Relaxed structures: P21/c La2SiO5(100) on P21/c LaVO4(001)

1 cell of La2SiO5(100) on 1 of LaVO4(001), with [001] along [100]; the film is strained by −3.2% and −4.3% in the plane and +4.5% along its normal. The learned potential PET-MAD placed the film on the substrate, for up to three pairs of terminations. DFT then relaxed up to 6 Å on each side of the interface, with the rest of the substrate held and the rest of the film rigid, and the same atoms of each slab alone.

The interface (36 La, 108 O, 12 Si and 12 V atoms), relaxed in r2SCAN+rVV10:
168
Lattice="6.707 0 0 0 7.2579 0 0 0 60.48" pbc="T T F"
O 3.799 4.621 6.813
O 3.355 1.456 7.405
O 1.444 6.176 7.483
V 2.485 4.872 7.849
O 1.301 3.582 8.036
La 5.758 4.83 8.224
O 5.638 7.222 8.263
La 1.194 1.166 8.573
V 4.459 1.186 8.607
O 5.48 2.527 9.004
O 3.42 5.187 9.267
O 3.435 0.877 9.948
O 1.069 6.583 10.227
O 0.88 2.116 10.808
O 5.733 4.795 10.754
V 6.675 6.089 11.403
La 3.283 6.136 11.497
O 3.135 3.654 11.737
O 5.528 0.034 11.818
La 5.341 2.502 11.896
V 1.964 2.448 12.081
O 2.899 1.128 12.647
O 1.052 5.652 12.623
O 0.87 2.857 13.307
O 5.294 4.401 13.527
O 5.112 1.606 14.211
O 3.265 6.13 14.187
V 4.216 4.827 14.769
La 0.826 4.766 14.929
O 0.661 7.24 15.072
O 3.056 3.611 15.15
La 2.89 1.137 15.293
V 6.207 1.198 15.454
O 0.452 2.501 16.036
O 5.312 5.235 16.012
O 5.13 0.772 16.696
O 2.847 6.486 16.916
O 2.665 2.023 17.6
O 0.817 4.757 17.576
V 1.769 6.06 18.158
La 5.086 6.121 18.319
O 0.608 0.018 18.54
O 4.921 3.647 18.462
La 0.443 2.492 18.683
V 3.76 2.431 18.843
O 4.712 1.128 19.425
O 2.865 5.652 19.401
O 2.682 2.857 20.085
O 0.4 4.401 20.305
O 0.217 1.606 20.989
O 5.077 6.13 20.965
V 6.036 4.829 21.539
La 2.671 4.787 21.714
O 2.45 0.009 21.814
O 4.883 3.618 21.943
La 4.691 1.125 22.092
V 1.298 1.21 22.239
O 2.241 2.518 22.834
O 0.443 5.232 22.771
O 0.22 0.684 23.439
O 4.416 6.326 23.578
O 4.468 1.743 24.432
O 2.493 4.773 24.691
La 0.139 5.997 25.044
V 3.499 6.121 24.99
O 6.696 3.497 25.077
O 2.296 0.001 25.513
La 2.254 2.473 25.543
V 5.562 2.323 25.633
O 4.695 5.872 26.149
O 6.535 1.035 26.279
O 4.423 3.1 26.604
O 1.671 2.741 27.815
O 0.435 5.092 27.793
La 1.399 0.192 28.424
O 3.597 0.751 28.357
La 4.858 5.03 28.454
Si 1.373 4.049 28.708
O 2.602 5.117 28.961
O 5.357 2.838 29.109
O 5.904 0.152 29.262
Si 4.772 1.347 29.269
O 1.041 3.642 30.291
O 4.788 5.21 30.809
O 1.47 7.176 30.758
O 4.373 1.4 30.89
La 2.559 5.226 31.527
La 5.942 7.004 31.738
La 5.673 3.353 31.866
La 2.34 1.601 32.112
O 3.484 3.462 32.826
O 0.124 1.601 32.891
O 0.487 5.285 32.989
O 3.771 6.851 33.005
O 2.376 1.094 34.497
O 5.733 3.802 34.497
Si 3.591 0.005 34.569
Si 0.241 4.892 34.568
O 4.802 0.904 35.173
O 1.454 3.995 35.17
La 0.312 1.688 35.398
La 3.668 3.208 35.401
O 0.008 6.1 35.588
O 3.357 6.056 35.591
O 5.415 2.429 37.255
O 2.055 2.473 37.255
La 1.75 5.316 37.444
La 5.106 6.838 37.447
O 0.612 0.367 37.671
O 3.966 4.53 37.673
O 3.038 0.173 38.343
Si 1.824 1.264 38.275
Si 5.18 3.634 38.278
O 6.391 4.728 38.35
O 1.619 1.654 39.858
O 4.974 3.243 39.86
O 5.295 6.974 39.949
O 1.942 5.182 39.951
La 6.45 5.143 40.821
La 3.096 7.014 40.815
La 6.196 1.513 41.213
La 2.843 3.385 41.212
O 3.996 1.553 42.078
O 0.642 3.344 42.081
O 4.317 5.285 42.172
O 0.966 6.871 42.173
O 6.25 1.094 43.683
O 2.9 3.802 43.684
Si 0.758 0.005 43.755
Si 4.114 4.892 43.754
O 1.968 0.904 44.36
O 5.327 3.995 44.357
La 4.186 1.688 44.585
La 0.835 3.208 44.587
O 0.524 6.056 44.778
O 3.881 6.1 44.775
O 2.582 2.429 46.441
O 5.929 2.473 46.442
La 5.623 5.316 46.631
La 2.273 6.838 46.633
O 4.486 0.367 46.857
O 1.133 4.53 46.859
O 0.205 0.173 47.529
Si 5.697 1.264 47.462
Si 2.346 3.634 47.464
O 3.558 4.728 47.537
O 5.494 1.68 49.029
O 2.141 3.216 49.03
O 5.825 5.146 49.12
O 2.471 7.005 49.118
La 3.622 5.192 49.999
La 0.268 6.965 49.992
La 3.373 1.511 50.406
La 0.021 3.386 50.407
O 1.096 1.484 51.275
O 4.45 3.409 51.276
O 1.576 5.116 51.347
O 4.93 7.041 51.345
O 3.328 1.069 52.837
O 6.684 3.823 52.837
Si 4.618 0.049 52.975
Si 1.265 4.846 52.978
La 1.171 1.345 53.593
La 4.526 3.55 53.594
O 4.387 5.878 53.631
O 1.032 6.271 53.64
O 5.627 1.109 53.703
O 2.274 3.786 53.706

The strained slab of P21/c La2SiO5(100) alone (24 La, 60 O and 12 Si atoms), relaxed in r2SCAN+rVV10:
96
Lattice="6.707 0 0 0 7.2579 0 0 0 38.4" pbc="T T F"
O 3.697 0.16 6.476
O 1.569 2.238 6.542
O 4.924 2.65 6.54
O 0.344 4.728 6.479
La 4.796 4.98 6.63
La 1.442 7.165 6.63
Si 4.7 1.226 7.217
Si 1.347 3.662 7.219
O 5.982 0.187 7.356
O 2.63 4.699 7.357
O 4.383 1.49 8.848
O 1.031 3.398 8.85
O 4.855 5.11 8.946
O 1.502 7.037 8.946
La 2.586 5.142 9.799
La 5.939 7.004 9.799
La 2.341 1.554 10.224
La 5.695 3.335 10.224
O 0.131 1.506 11.08
O 3.486 3.382 11.08
O 0.469 5.3 11.175
O 3.822 6.847 11.177
O 2.398 1.091 12.681
O 5.755 3.799 12.682
Si 3.613 0.002 12.753
Si 0.263 4.888 12.752
O 4.824 0.901 13.358
O 1.476 3.991 13.355
La 0.334 1.685 13.583
La 3.69 3.205 13.585
O 0.03 6.096 13.773
O 3.379 6.053 13.775
O 5.437 2.425 15.439
O 2.077 2.47 15.44
La 1.772 5.312 15.629
La 5.128 6.835 15.631
O 0.634 0.364 15.855
O 3.988 4.527 15.857
O 3.06 0.17 16.527
Si 1.846 1.261 16.459
Si 5.202 3.631 16.462
O 6.413 4.725 16.535
O 1.641 1.651 18.042
O 4.996 3.24 18.044
O 1.964 5.179 18.136
O 5.317 6.971 18.134
La 6.472 5.139 19.006
La 3.118 7.011 19
La 6.218 1.51 19.397
La 2.865 3.382 19.397
O 4.018 1.55 20.262
O 0.664 3.341 20.265
O 4.339 5.281 20.356
O 0.988 6.868 20.357
Si 0.78 0.002 21.94
O 6.272 1.091 21.867
O 2.922 3.799 21.868
Si 4.136 4.888 21.938
O 1.99 0.901 22.544
O 5.349 3.991 22.541
La 4.208 1.685 22.769
La 0.857 3.205 22.771
O 0.546 6.053 22.962
O 3.903 6.096 22.959
O 2.604 2.425 24.625
O 5.951 2.47 24.626
La 5.645 5.312 24.815
La 2.295 6.835 24.817
O 4.508 0.364 25.041
O 1.155 4.527 25.044
Si 5.72 1.261 25.646
Si 2.368 3.631 25.648
O 0.227 0.17 25.713
O 3.58 4.725 25.721
O 5.516 1.677 27.213
O 2.163 3.213 27.215
O 5.847 5.143 27.304
O 2.493 7.002 27.302
La 3.644 5.188 28.183
La 0.29 6.961 28.176
La 3.395 1.508 28.591
La 0.043 3.383 28.591
O 1.118 1.48 29.459
O 4.472 3.405 29.46
O 1.598 5.113 29.532
O 4.952 7.038 29.529
O 3.35 1.066 31.021
O -0.001 3.82 31.021
Si 4.64 0.046 31.16
Si 1.287 4.842 31.163
La 1.194 1.342 31.777
La 4.548 3.547 31.779
O 4.409 5.875 31.816
O 1.054 6.268 31.824
O 5.649 1.106 31.887
O 2.296 3.783 31.89
